Relaxed surfaces of Hf8ON2 (C2/m)

Miller indices refer to the conventional cell with roughly a = 10.1 Å, b = 7.6 Å, c = 4.8 Å, beta = 91.1°. A slab's termination, or an adsorbate's site, needn't be the most stable one. Unless it was free, the lattice is the bulk crystal's, which may come from another functional.

A (001) slab (48 Hf, 12 N and 6 O atoms), relaxed in r2SCAN:
66
Lattice="6.3022 0 0 -2.7884 12.1047 0 0 0 29.48" pbc="T T F"
O -2.718 12.049 7.712
Hf -0.246 1.758 8.629
Hf 2.147 10.883 8.63
N 4.894 3.614 8.689
Hf 0.441 4.822 8.693
Hf 1.512 7.844 8.677
N 0.295 9.645 8.704
Hf -1 11.416 8.69
Hf 3.662 5.397 8.801
Hf 3.025 2.39 8.949
Hf -1.548 8.381 8.947
Hf 4.355 0.544 11.093
Hf 1.25 1.102 11.069
N 3.048 2.323 11.138
Hf 1.865 4.158 11.126
Hf -0.235 6.59 11.113
Hf 2.972 7.184 11.094
Hf 3.598 10.216 11.104
Hf 4.961 3.598 11.161
N -1.519 8.389 11.151
Hf 0.379 9.644 11.154
O 1.649 5.995 12.333
O 3.421 12.046 12.319
Hf -0.279 1.788 13.533
Hf 2.995 2.313 13.494
Hf 3.57 5.358 13.485
Hf -1.56 8.374 13.494
Hf -0.993 11.403 13.5
N 4.854 3.595 13.588
Hf 0.315 4.821 13.598
Hf 1.467 7.838 13.55
N 0.305 9.655 13.58
Hf 2.065 10.882 13.585
Hf 1.211 1.058 15.882
N 2.975 2.284 15.892
Hf 1.806 4.092 15.947
Hf 2.975 7.102 15.895
N -1.567 8.329 15.9
Hf 3.574 10.146 15.93
Hf 4.259 0.522 15.995
Hf 4.834 3.566 15.986
Hf -0.269 6.581 15.98
Hf 0.299 9.61 15.986
O 3.392 11.989 17.147
O 1.62 5.938 17.161
Hf 2.868 2.282 18.319
N 4.78 3.556 18.342
Hf -1.641 8.34 18.326
N 0.257 9.595 18.329
Hf -0.338 1.721 18.354
Hf 0.277 4.778 18.411
Hf 3.474 5.335 18.387
Hf 1.443 7.768 18.376
Hf 2.069 10.8 18.386
Hf -1.026 11.394 18.367
Hf 4.804 3.489 20.531
Hf 0.286 9.603 20.533
Hf 4.166 0.482 20.679
Hf 1.086 1.058 20.787
N 2.935 2.265 20.791
Hf -0.262 6.568 20.79
N -1.556 8.34 20.776
Hf 3.528 10.14 20.803
Hf 1.773 4.122 20.851
Hf 2.894 7.101 20.85
O 1.457 5.936 21.768

A (111) slab (24 Hf, 6 N and 3 O atoms), relaxed in r2SCAN:
33
Lattice="6.3022 0 0 -1.8336 7.7864 0 0 0 25.8016" pbc="T T F"
Hf 0.277 3.663 7.517
Hf 3.214 3.979 8.077
Hf 1.873 1.303 8.605
N 1.357 5.028 8.693
Hf 5.046 1.678 8.922
O -1.801 7.764 9.061
Hf -0.485 6.064 9.297
Hf 2.611 6.495 9.622
N 3.227 2.59 9.736
Hf 1.291 3.57 10.568
Hf 4.393 4.062 10.842
Hf 0.23 0.667 11.218
Hf 3.249 1.136 11.54
Hf 0.144 5.976 12.325
N 1.372 2.071 12.429
Hf 3.19 6.46 12.624
O 4.545 4.749 12.901
Hf -0.402 3.039 13.178
N 1.417 7.428 13.373
Hf 2.645 3.522 13.477
Hf 1.373 0.576 14.261
Hf 4.392 1.045 14.583
Hf 4.698 5.437 14.959
Hf 1.498 5.929 15.234
N -0.438 6.908 16.065
Hf 0.178 3.003 16.18
Hf 3.273 3.435 16.505
O 4.59 1.734 16.741
Hf 5.878 0.034 16.88
N 1.431 4.471 17.108
Hf 2.749 0.409 17.197
Hf -0.426 5.519 17.725
Hf 2.512 5.836 18.285

A (100) slab (24 Hf, 6 N and 3 O atoms), relaxed in r2SCAN:
33
Lattice="4.8276 0 0 0 7.569 0 0 0 28.5727" pbc="T T F"
Hf 3.574 0 7.503
N 1.293 3.785 8.022
Hf 1.194 1.686 8.212
Hf 1.194 5.883 8.212
Hf 3.646 3.785 8.261
O 0.003 0 9.203
Hf 3.68 1.62 10.301
Hf 3.68 5.949 10.301
Hf 1.215 3.785 10.439
N 3.597 3.785 10.42
Hf 1.307 0 10.982
Hf 3.608 3.785 12.546
N 1.329 0 13.135
Hf 3.71 0 13.148
Hf 1.235 2.162 13.212
Hf 1.235 5.407 13.212
O 0.1 3.785 14.286
Hf 1.318 0 15.424
N 3.699 0 15.437
Hf 3.793 2.162 15.36
Hf 3.793 5.407 15.36
Hf 1.42 3.785 16.027
Hf 3.721 0 17.591
Hf 3.813 3.785 18.133
N 1.431 3.785 18.153
Hf 1.348 1.62 18.272
Hf 1.348 5.949 18.272
O 0.197 0 19.37
Hf 1.382 3.785 20.312
Hf 3.834 1.686 20.361
Hf 3.834 5.883 20.361
N 3.735 3.785 20.55
Hf 1.454 0 21.069

A (221) slab (40 Hf, 10 N and 5 O atoms), relaxed in r2SCAN:
55
Lattice="6.3022 0 0 -1.9103 11.4554 0 0 0 27.822" pbc="T T F"
N 1.447 0.739 7.927
Hf 4.738 7.448 8.476
Hf -0.164 1.713 8.636
O 4.632 3.364 8.628
Hf 2.927 1.842 8.723
Hf 0.05 4.79 8.704
Hf -0.427 10.374 8.915
Hf 3.232 4.977 9.047
Hf 1.394 7.625 9.05
Hf 2.65 10.622 9.149
N 1.446 5.574 10.128
N -0.442 8.257 10.096
Hf 4.708 3.324 10.994
Hf 4.096 8.931 11.133
Hf 0.104 0.49 11.334
Hf 1.433 3.483 11.305
Hf -0.441 6.241 11.303
O 2.696 10.61 11.369
Hf 3.2 0.818 11.532
Hf 0.898 9.27 11.483
Hf 2.643 6.466 11.704
N 1.481 1.492 12.645
N -0.368 4.183 12.566
Hf 4.191 4.849 13.646
Hf 2.852 10.682 13.634
Hf -0.34 2.172 13.826
O 2.788 6.517 13.911
Hf 4.623 7.865 13.856
Hf 0.954 5.169 13.966
Hf -0.385 10.862 13.996
Hf 2.725 2.352 14.188
Hf 1.385 8.185 14.176
N 6.006 0.087 15.177
N -0.357 8.851 15.256
Hf 2.934 6.568 16.118
Hf 4.287 0.761 16.29
Hf 4.679 3.764 16.339
Hf 1.08 1.089 16.488
O 2.881 2.425 16.453
Hf -0.285 6.793 16.519
Hf 4.144 9.551 16.517
Hf 1.481 4.103 16.689
Hf 0.868 9.711 16.828
N -0.283 4.778 17.726
N 4.131 7.461 17.694
Hf 2.927 2.413 18.673
Hf 4.183 5.41 18.772
Hf 2.344 8.057 18.775
Hf -0.299 2.661 18.907
Hf -0.775 8.245 19.118
Hf 2.65 11.192 19.099
O 0.945 9.67 19.194
Hf -0.561 11.321 19.186
Hf 0.839 5.587 19.346
N 6.041 0.839 19.895

A (001) slab (24 Hf, 6 N and 3 O atoms), relaxed in r2SCAN with the first 11 atoms held:
33
Lattice="6.3022 0 0 -1.7569 6.0523 0 0 0 28.3229" pbc="T T F"
O -1.68 5.995 12.327
Hf 0.21 1.87 13.484
Hf 3.276 2.272 13.517
Hf 2.808 5.329 13.484
N 1.457 3.639 13.58
Hf -0.262 4.929 13.613
Hf 5.037 0.95 15.867
N 3.318 2.241 15.9
Hf 1.967 0.55 15.996
Hf 1.499 3.607 15.963
Hf 4.565 4.01 15.996
O 6.253 0.037 7.713
Hf -0.335 4.985 8.644
Hf 0.174 1.862 8.657
N 1.446 3.647 8.716
Hf 2.805 5.366 8.657
Hf 3.223 2.313 8.966
Hf 1.867 0.584 11.119
Hf 4.967 1.003 11.065
N 3.232 2.306 11.141
Hf 4.505 4.096 11.119
Hf 1.397 3.684 11.157
O -1.613 5.944 17.159
Hf 3.37 2.202 18.328
N 1.539 3.577 18.339
Hf 0.271 1.796 18.361
Hf -0.193 4.878 18.413
Hf 2.896 5.291 18.361
Hf 1.537 3.578 20.551
Hf 2.006 0.511 20.784
Hf 5.105 0.899 20.784
N 3.334 2.229 20.805
Hf 4.614 3.984 20.784

A (130) slab (80 Hf, 20 N and 10 O atoms), relaxed in r2SCAN:
110
Lattice="4.8276 0 0 0.601 31.1631 0 0 0 27.2373" pbc="T T F"
O 0.866 31.061 7.673
Hf 1.237 1.666 8.077
Hf 1.375 9.267 8.185
Hf 1.545 17.198 8.184
Hf 1.669 24.8 8.185
N 1.296 3.762 8.461
N 1.594 19.282 8.503
Hf 3.711 3.77 8.709
Hf 3.88 11.299 8.733
Hf 3.987 19.321 8.747
Hf 4.165 26.826 8.714
Hf 1.49 13.908 8.848
Hf 1.698 29.561 8.791
N 3.645 5.873 8.872
N 3.948 21.416 8.869
Hf 1.317 5.883 9.047
Hf 1.606 21.437 9.057
Hf 3.673 0.448 9.177
Hf 3.939 16.001 9.225
Hf 3.717 7.955 9.285
Hf 4.013 23.501 9.286
O 0.195 9.701 9.886
O 0.488 25.257 9.878
Hf 1.509 11.416 10.511
Hf 1.802 26.986 10.5
Hf 1.261 3.384 10.655
Hf 1.565 18.976 10.703
N 1.526 13.56 10.946
N 1.838 29.118 10.91
Hf 4.223 29.085 10.91
Hf 3.926 13.496 10.983
Hf 3.806 5.503 11.13
Hf 1.302 8.172 11.234
Hf 4.102 21.08 11.152
Hf 1.599 23.727 11.241
Hf 1.206 0.176 11.302
N 3.6 0.168 11.348
Hf 1.519 15.777 11.331
N 3.918 15.736 11.385
Hf 3.861 10.267 11.699
Hf 4.158 25.83 11.683
Hf 3.626 2.286 11.762
Hf 3.934 17.872 11.779
O 0.091 3.947 12.418
O 0.386 19.533 12.457
Hf 1.403 5.629 13.005
Hf 1.698 21.209 13.047
Hf 1.786 28.788 13.029
Hf 1.481 13.203 13.058
N 1.44 7.74 13.396
N 1.74 23.323 13.409
Hf 3.82 7.74 13.462
Hf 4.001 15.294 13.518
Hf 4.12 23.323 13.482
Hf 4.3 30.876 13.486
Hf 1.227 2.417 13.719
Hf 1.408 9.971 13.776
N 3.789 9.971 13.841
Hf 1.529 17.998 13.751
Hf 1.709 25.551 13.756
N 4.089 25.551 13.828
Hf 3.748 4.509 14.18
Hf 3.825 12.082 14.232
Hf 4.043 20.087 14.209
Hf 4.131 27.665 14.191
O 0.31 13.764 14.82
O 0.615 29.342 14.781
Hf 1.367 7.445 15.538
Hf 1.603 15.425 15.475
Hf 1.895 31.002 15.458
Hf 1.671 23.045 15.554
Hf 3.709 1.935 15.906
N 1.31 1.975 15.853
N 1.629 17.544 15.889
Hf 4.022 17.535 15.935
Hf 3.926 9.539 16.003
Hf 4.23 25.147 15.996
Hf 1.423 12.209 16.107
Hf 1.727 27.795 16.086
Hf 1.302 4.215 16.254
N 3.703 4.152 16.292
Hf 1.606 19.789 16.327
N 3.991 19.757 16.327
Hf 4.264 29.899 16.535
Hf 3.967 14.328 16.582
Hf 3.719 6.296 16.726
Hf 4.028 21.889 16.737
O 0.206 8.011 17.351
O 0.514 23.618 17.36
Hf 1.29 1.711 18.013
Hf 1.511 9.756 17.952
Hf 1.816 25.374 17.952
Hf 1.555 17.263 18.06
Hf 3.912 11.829 18.191
Hf 4.223 27.438 18.18
Hf 3.738 3.804 18.389
N 1.583 11.838 18.365
Hf 4.131 19.313 18.446
N 1.882 27.458 18.368
Hf 1.348 6.412 18.504
Hf 1.517 13.941 18.528
Hf 1.664 22.048 18.523
Hf 1.842 29.553 18.491
N 4.235 29.593 18.734
N 3.932 13.95 18.776
Hf 3.683 0.514 19.053
Hf 3.854 8.445 19.052
Hf 4.161 24.074 19.052
Hf 3.991 16.045 19.16
O 4.963 17.813 19.564

A (11-2) slab (40 Hf, 10 N and 5 O atoms), relaxed in r2SCAN:
55
Lattice="6.3022 0 0 -2.8651 12.978 0 0 0 25.8623" pbc="T T F"
Hf 0.493 4.879 7.808
Hf 3.825 5.485 7.76
Hf 3.746 10.982 7.98
N 4.961 3.798 8.258
O 0.136 0.02 8.461
Hf 0.318 10.343 8.506
N -1.548 9.237 8.686
Hf -0.204 2.065 8.796
Hf 3.057 2.804 8.879
Hf 2.915 8.134 8.966
Hf -0.351 7.505 9.352
Hf -0.979 12.86 9.744
Hf 2.088 12.375 9.973
Hf 1.938 5.275 10.208
Hf 5.011 4.673 10.537
N 0.297 11.249 10.54
O 1.678 7.395 10.63
N 3.061 3.525 10.952
Hf -1.617 10.047 10.952
Hf 1.469 9.512 11.131
Hf 1.258 2.379 11.322
Hf 4.375 1.881 11.592
Hf 3.629 7.232 11.922
Hf 0.364 6.756 12.276
Hf -2.754 12.562 12.484
N 4.888 5.601 12.715
Hf 0.287 12.053 12.727
O -0.077 1.742 12.931
Hf 2.997 4.408 13.135
N -1.605 10.86 13.147
Hf -0.265 3.9 13.378
Hf 2.919 9.706 13.586
Hf -0.346 9.229 13.941
Hf 1.773 1.603 14.27
Hf 4.891 1.105 14.54
Hf 1.814 6.949 14.732
Hf -1.401 6.414 14.91
N 0.223 12.936 14.91
O 1.606 9.066 15.232
N 2.986 5.212 15.323
Hf -1.727 11.788 15.325
Hf 1.346 11.187 15.654
Hf 1.196 4.086 15.89
Hf 4.262 3.601 16.118
Hf 3.635 8.956 16.51
Hf 0.368 8.327 16.896
Hf 3.091 0.679 16.983
Hf 0.051 1.418 17.066
N -1.47 7.225 17.176
O -0.289 3.463 17.401
Hf 2.965 6.119 17.356
N -1.678 12.663 17.604
Hf -0.463 5.479 17.882
Hf -0.541 10.976 18.102
Hf 2.791 11.583 18.054

A (22-1) slab (32 Hf, 8 N and 4 O atoms), relaxed in r2SCAN with the first 19 atoms held:
44
Lattice="6.3022 0 0 1.6034 11.333 0 0 0 25.4825" pbc="T T F"
Hf 6.359 2.086 11.199
Hf 1.265 7.625 11.16
Hf 1.737 4.718 11.337
Hf 2.949 10.396 11.38
Hf 3.123 1.847 11.525
Hf 4.335 7.525 11.568
Hf 4.807 4.618 11.745
Hf 6.015 10.158 11.706
N 1.304 1.077 12.655
O 6.149 8.162 12.741
N 3.088 3.914 12.827
Hf 5.887 0.373 13.738
Hf 6.282 6.167 13.777
Hf 1.66 8.799 13.914
Hf 1.269 3.145 13.958
Hf 2.655 0.273 14.146
Hf 3.046 5.928 14.103
Hf 4.335 2.906 14.283
Hf 4.73 8.7 14.322
N 2.996 4.471 7.928
Hf 1.341 3.555 8.535
Hf 1.83 9.278 8.545
Hf 1.863 0.536 8.716
Hf 4.455 3.497 8.902
Hf 3.04 6.323 8.897
Hf 4.794 9.104 9.094
Hf 5.04 0.435 9.18
Hf 6.129 6.093 9.217
N 2.971 8.4 10.11
O 6.249 4.063 10.195
N 4.788 11.181 10.241
N 1.225 5.127 15.225
O 4.446 0.914 15.294
N 3.028 7.944 15.362
Hf 1.232 7.188 16.347
Hf 6.157 10.196 16.269
Hf 5.79 4.522 16.424
Hf 6.248 1.467 16.563
Hf 2.949 9.989 16.599
Hf 2.625 4.42 16.756
Hf 3.045 1.393 16.945
Hf 4.239 7.089 16.945
N 1.388 0.492 17.567
O 4.281 5.204 17.68

A (310) slab (32 Hf, 8 N and 4 O atoms), relaxed in r2SCAN:
44
Lattice="4.8276 0 0 0.1002 12.4213 0 0 0 27.1553" pbc="T T F"
Hf 1.108 3.619 7.545
Hf 3.554 1.715 8.132
N 3.499 12.047 8.491
Hf 1.053 6.504 8.768
Hf 1.19 12.101 8.793
O 4.74 8.218 9.047
Hf 3.634 10.013 9.035
N 1.176 4.462 9.437
Hf 3.549 4.469 9.468
Hf 1.037 2.382 10.265
Hf 1.224 9.24 10.456
Hf 3.474 0.353 10.639
Hf 3.569 7.28 10.641
Hf 1.106 5.235 11.54
N 3.483 5.272 11.567
Hf 1.216 11.999 11.907
O 4.743 1.394 12.084
Hf 3.562 3.224 12.26
N 1.233 9.964 12.522
Hf 3.63 9.982 12.49
Hf 1.118 7.954 13.328
Hf 3.52 6.035 13.546
Hf 1.207 2.299 13.609
Hf 3.609 0.38 13.827
N 3.594 10.791 14.633
Hf 1.197 10.773 14.665
Hf 1.166 5.11 14.895
O 4.812 6.94 15.071
Hf 3.612 8.756 15.248
N 1.244 3.062 15.588
Hf 3.621 3.099 15.615
Hf 1.159 1.054 16.514
Hf 1.254 7.981 16.516
Hf 3.604 11.515 16.699
Hf 3.691 5.952 16.89
Hf 1.179 3.865 17.687
N 3.552 3.872 17.718
O 4.815 0.116 18.109
Hf 1.194 10.742 18.12
Hf 3.674 1.83 18.388
Hf 3.638 8.654 18.362
N 1.329 8.709 18.664
Hf 1.173 6.619 19.024
Hf 3.619 4.715 19.61

A (110) slab (32 Hf, 8 N and 4 O atoms), relaxed in r2SCAN:
44
Lattice="4.8276 0 0 0.2003 12.6027 0 0 0 27.1038" pbc="T T F"
O 0.402 12.423 7.646
Hf 1.34 4.427 8.157
Hf 1.369 10.728 8.199
Hf 1.214 1.309 8.603
Hf 1.356 7.47 8.725
Hf 3.749 6.034 9.302
Hf 3.848 12.347 9.266
N 1.33 3.115 9.841
N 1.439 9.337 9.841
Hf 3.717 3.068 9.951
Hf 3.832 9.369 9.96
N 3.721 4.941 11.173
Hf 1.329 4.982 11.16
Hf 1.4 11.25 11.163
N 3.79 11.252 11.167
Hf 1.262 1.921 11.663
Hf 1.376 8.23 11.717
Hf 3.621 0.435 12.347
Hf 3.737 6.748 12.362
Hf 3.8 3.668 12.937
Hf 3.906 9.979 12.953
O 0.098 1.75 13.533
O 0.202 8.062 13.571
Hf 1.329 6.144 14.167
Hf 1.423 12.437 14.151
Hf 1.391 3.065 14.741
Hf 1.507 9.378 14.757
Hf 3.752 1.583 15.387
Hf 3.866 7.891 15.441
Hf 3.799 4.83 15.944
N 1.407 4.871 15.931
N 1.539 11.163 15.937
Hf 3.928 11.165 15.941
Hf 1.296 0.443 17.143
Hf 1.411 6.745 17.153
N 3.689 0.475 17.262
N 3.798 6.697 17.263
Hf 1.379 3.778 17.802
Hf 1.481 10.068 17.838
Hf 3.772 2.342 18.379
Hf 3.914 8.504 18.501
Hf 3.788 5.385 18.946
Hf 3.96 11.687 18.905
O 4.926 9.992 19.458

A (11-1) slab (48 Hf, 12 N and 6 O atoms), relaxed in r2SCAN:
66
Lattice="6.3022 0 0 -2.9419 15.3926 0 0 0 26.387" pbc="T T F"
O -2.802 15.188 7.641
Hf 1.923 5.588 7.764
Hf 3.565 13.194 7.77
Hf 4.901 5.22 8.36
Hf 0.235 12.916 8.369
Hf 1.787 0.199 8.786
Hf 3.554 7.851 8.758
N 3.03 4.198 8.9
N -1.555 11.786 8.888
Hf 1.964 15.372 9.055
Hf 0.433 7.584 9.191
Hf 1.24 3.137 9.491
Hf 3.018 10.701 9.553
Hf 4.277 2.816 10.036
N 4.861 6.666 10.017
Hf -0.252 10.472 10.01
N 0.242 14.376 10.014
Hf 2.953 5.605 10.827
Hf -1.616 13.267 10.836
Hf 1.504 12.881 11.019
Hf -0.233 5.175 11.077
O -0.078 2.976 11.259
O 1.627 10.68 11.272
Hf 0.102 0.782 11.474
Hf 1.778 8.485 11.55
Hf -1.471 8.08 11.832
Hf 3.168 0.355 11.856
Hf 1.819 3.199 12.532
Hf 3.491 10.905 12.562
N -1.657 14.751 12.641
N 2.964 7.053 12.66
Hf 4.875 2.868 12.997
Hf 0.249 10.607 12.981
Hf 1.201 6.036 13.406
Hf 2.877 13.774 13.39
N 3.107 1.892 13.746
N -1.514 9.59 13.727
Hf 4.262 5.738 13.825
Hf -0.369 13.444 13.855
Hf 1.224 0.895 14.531
Hf 2.921 8.563 14.555
Hf -0.328 8.158 14.837
Hf 4.29 0.468 14.913
O -0.177 5.962 15.115
O 1.528 13.667 15.128
Hf 1.683 11.468 15.31
Hf -0.054 3.762 15.368
Hf 3.066 3.375 15.551
Hf -1.503 11.037 15.56
N 1.208 2.267 16.373
Hf 1.702 6.171 16.377
N 2.892 9.977 16.37
Hf 3.475 13.826 16.351
Hf 4.734 5.941 16.834
Hf 0.21 13.506 16.896
Hf 1.017 9.058 17.196
Hf 5.788 1.27 17.332
N 3.005 4.856 17.499
N -1.58 12.445 17.487
Hf 2.605 1.051 17.601
Hf 4.198 8.792 17.629
Hf 1.215 3.727 18.018
Hf 2.851 11.423 18.027
Hf 4.187 3.449 18.617
Hf -0.473 11.055 18.623
O 4.252 1.454 18.746

A (20-1) slab (24 Hf, 6 N and 3 O atoms), relaxed in r2SCAN:
33
Lattice="7.569 0 0 -3.7845 6.909 0 0 0 25.3634" pbc="T T F"
Hf 3.785 3.087 7.816
Hf 3.785 0.033 7.884
Hf -2.206 5.311 9.081
Hf 2.206 5.311 9.081
O 3.785 6.88 9.082
Hf 1.616 1.49 9.23
Hf 5.953 1.49 9.23
N 0 5.305 9.169
N 3.785 1.662 9.413
Hf 0 3.631 10.474
Hf 3.785 0.014 10.924
Hf 3.785 3.313 10.975
Hf 3.785 6.548 11.298
N 3.785 1.645 12.58
Hf 1.617 1.746 12.598
Hf 5.952 1.746 12.598
O 0 3.303 12.682
Hf -1.617 4.861 12.766
Hf 1.617 4.861 12.766
N 3.785 4.961 12.783
Hf 3.785 0.058 14.066
Hf 3.785 3.293 14.389
Hf 3.785 6.593 14.439
Hf 0 2.976 14.889
N 3.785 4.945 15.951
Hf -1.616 5.117 16.133
Hf 1.616 5.117 16.133
N 0 1.302 16.195
Hf 2.206 1.295 16.282
Hf 5.363 1.295 16.282
O 0 6.635 16.281
Hf 3.785 3.519 17.547
Hf 3.785 6.574 17.48

A (40-1) slab (40 Hf, 10 N and 5 O atoms), relaxed in r2SCAN:
55
Lattice="7.569 0 0 -3.7845 10.8021 0 0 0 25.3706" pbc="T T F"
Hf 0 2.932 7.791
Hf -2.068 8.01 7.824
Hf 2.068 8.01 7.824
N 0 8.375 7.846
Hf 3.785 2.556 8.036
O 3.785 6.517 8.069
Hf 3.785 10.34 8.302
N 0 4.854 8.647
Hf 2.204 5.017 8.626
Hf 5.365 5.017 8.626
Hf 0 10.21 8.993
Hf 0 6.971 9.754
N 3.785 1.629 9.918
Hf 1.591 1.5 9.968
Hf 5.978 1.5 9.968
Hf 3.785 6.864 10.313
O 3.785 10.769 10.417
Hf 0 3.903 10.595
N 0 9.176 10.891
Hf -2.161 9.258 10.852
Hf 2.161 9.258 10.852
Hf 3.785 3.721 11.09
Hf 3.785 0.566 11.988
Hf -1.634 5.784 12.257
Hf 1.634 5.784 12.257
N 3.785 5.887 12.252
Hf 0 0.351 12.578
O 0 4.27 12.685
Hf 0 8.19 12.793
N 3.785 2.653 13.119
Hf 1.634 2.757 13.113
Hf 5.935 2.757 13.113
Hf 3.785 7.975 13.382
Hf 3.785 4.82 14.281
Hf -1.624 10.085 14.519
Hf 1.624 10.085 14.519
N 3.785 10.167 14.479
Hf 0 4.637 14.775
O 0 8.574 14.953
Hf 3.785 1.677 15.057
Hf -1.591 7.041 15.403
Hf 1.591 7.041 15.403
N 3.785 6.911 15.452
Hf 0 1.57 15.617
Hf 3.785 9.133 16.377
Hf 2.204 3.524 16.745
Hf 5.365 3.524 16.745
N 0 3.687 16.724
Hf 0 9.003 17.068
O 3.785 2.023 17.301
Hf 3.785 5.984 17.335
N 0 0.166 17.525
Hf 2.068 0.53 17.547
Hf 5.501 0.53 17.547
Hf 0 5.609 17.58

A (31-1) slab (32 Hf, 8 N and 4 O atoms), relaxed in r2SCAN:
44
Lattice="7.8776 0 0 -0.7392 8.9471 0 0 0 25.0312" pbc="T T F"
Hf 0.464 2.063 7.989
N 4.85 2.393 8.03
Hf 3.872 6.591 8.099
Hf 5.638 0.583 8.376
O 7.869 0.029 8.466
Hf 1.156 5.202 8.621
Hf 6.061 3.854 8.843
Hf 1.479 8.377 8.873
Hf 3.067 2.495 8.967
Hf 6.58 6.974 9.183
N 2.565 6.701 9.756
N -0.401 5.233 10.152
Hf 3.453 4.913 10.631
Hf 7.602 0.525 10.684
Hf 0.66 3.432 10.915
Hf 4.042 8.029 11.007
O 2.91 2.846 11.152
Hf 1.036 6.642 11.415
Hf 5.117 2.225 11.493
Hf 6.069 5.183 11.74
Hf 2.355 0.8 11.806
N 6.199 0.537 12.332
N 2.492 7.996 12.699
Hf 6.336 7.732 13.225
Hf 2.623 3.35 13.291
Hf 3.574 6.307 13.538
Hf 7.655 1.891 13.616
O 5.782 5.687 13.879
Hf 4.65 0.503 14.024
Hf 0.154 5.101 14.116
Hf 1.089 8.008 14.347
Hf 5.239 3.62 14.401
N 1.215 3.3 14.879
N 6.126 1.832 15.276
Hf 2.111 1.559 15.849
Hf 5.625 6.037 16.064
Hf 7.212 0.156 16.159
Hf 2.631 4.679 16.188
Hf 7.536 3.33 16.41
O 0.822 8.504 16.565
Hf 3.053 7.95 16.655
Hf 4.819 1.941 16.932
N 3.842 6.14 17.002
Hf 0.35 6.469 17.042

A (021) slab (32 Hf, 8 N and 4 O atoms), relaxed in r2SCAN:
44
Lattice="7.8776 0 0 1.553 7.8472 0 0 0 25.9112" pbc="T T F"
Hf 2.338 4.549 7.554
Hf 4.944 6.027 7.778
N 8.873 6.044 7.894
Hf 0.781 2.107 8.046
Hf 7.62 7.674 8.031
O 2.86 2.593 8.443
Hf 5.024 3.054 8.836
Hf 7.582 4.841 9.282
Hf 3.373 0.662 9.383
N 6.16 6.653 9.385
Hf 2.256 6.974 9.429
Hf 7.41 1.942 10.514
Hf 2.245 3.425 10.465
N 6.098 3.648 10.652
Hf 4.744 5.457 10.805
Hf 7.326 7.354 11.04
O 0.017 0.016 11.463
Hf 2.111 0.468 11.992
Hf 4.65 2.414 12.089
N 3.258 4.178 12.262
Hf 1.934 5.871 12.311
Hf 7.142 4.385 12.45
Hf 7.269 1.004 13.461
N 3.275 1.211 13.649
Hf 6.152 7.365 13.6
Hf 1.884 2.975 13.822
Hf 4.422 4.921 13.919
O 6.517 5.373 14.448
Hf 8.638 5.882 14.871
Hf 3.342 7.779 15.107
N 0.435 1.741 15.259
Hf 4.288 1.964 15.446
Hf 7.001 3.447 15.397
Hf 3.161 4.727 16.529
Hf 5.831 6.262 16.483
N 1.926 6.583 16.526
Hf 6.829 0.548 16.629
Hf 1.509 2.335 17.075
O 3.673 2.796 17.468
Hf 5.752 3.282 17.865
Hf 8.344 5.562 17.881
N 7.091 7.192 18.017
Hf 3.143 7.209 18.134
Hf 4.195 0.84 18.358

A (201) slab (24 Hf, 6 N and 3 O atoms), relaxed in r2SCAN with the first 11 atoms held:
33
Lattice="7.569 0 0 -3.7845 7.0475 0 0 0 24.0692" pbc="T T F"
Hf 0 1.795 10.951
O 0 3.968 11.229
Hf 3.785 5.628 11.156
Hf 3.785 2.309 11.302
Hf 0 6.142 11.507
Hf -1.621 3.941 12.792
Hf 1.621 3.941 12.792
N 3.785 3.923 12.907
N 3.785 0.638 13.003
Hf 1.621 0.62 13.118
Hf 5.948 0.62 13.118
Hf 0 5.415 7.481
O 3.785 0.347 7.86
Hf 0 1.919 7.98
Hf 3.785 2.446 8.012
Hf 3.785 5.697 8.039
Hf 2.177 0.293 9.339
Hf 5.392 0.293 9.339
N 0 0.203 9.507
N 3.785 3.987 9.462
Hf -1.581 3.986 9.586
Hf 1.581 3.986 9.586
Hf 3.785 5.429 14.48
Hf 3.785 2.243 14.583
Hf 0 5.976 14.658
O 0 0.53 14.751
Hf 0 2.704 14.942
Hf 1.765 0.526 16.227
Hf 5.804 0.526 16.227
N 3.785 0.65 16.229
N 0 4.427 16.284
Hf -1.993 4.281 16.516
Hf 1.993 4.281 16.516
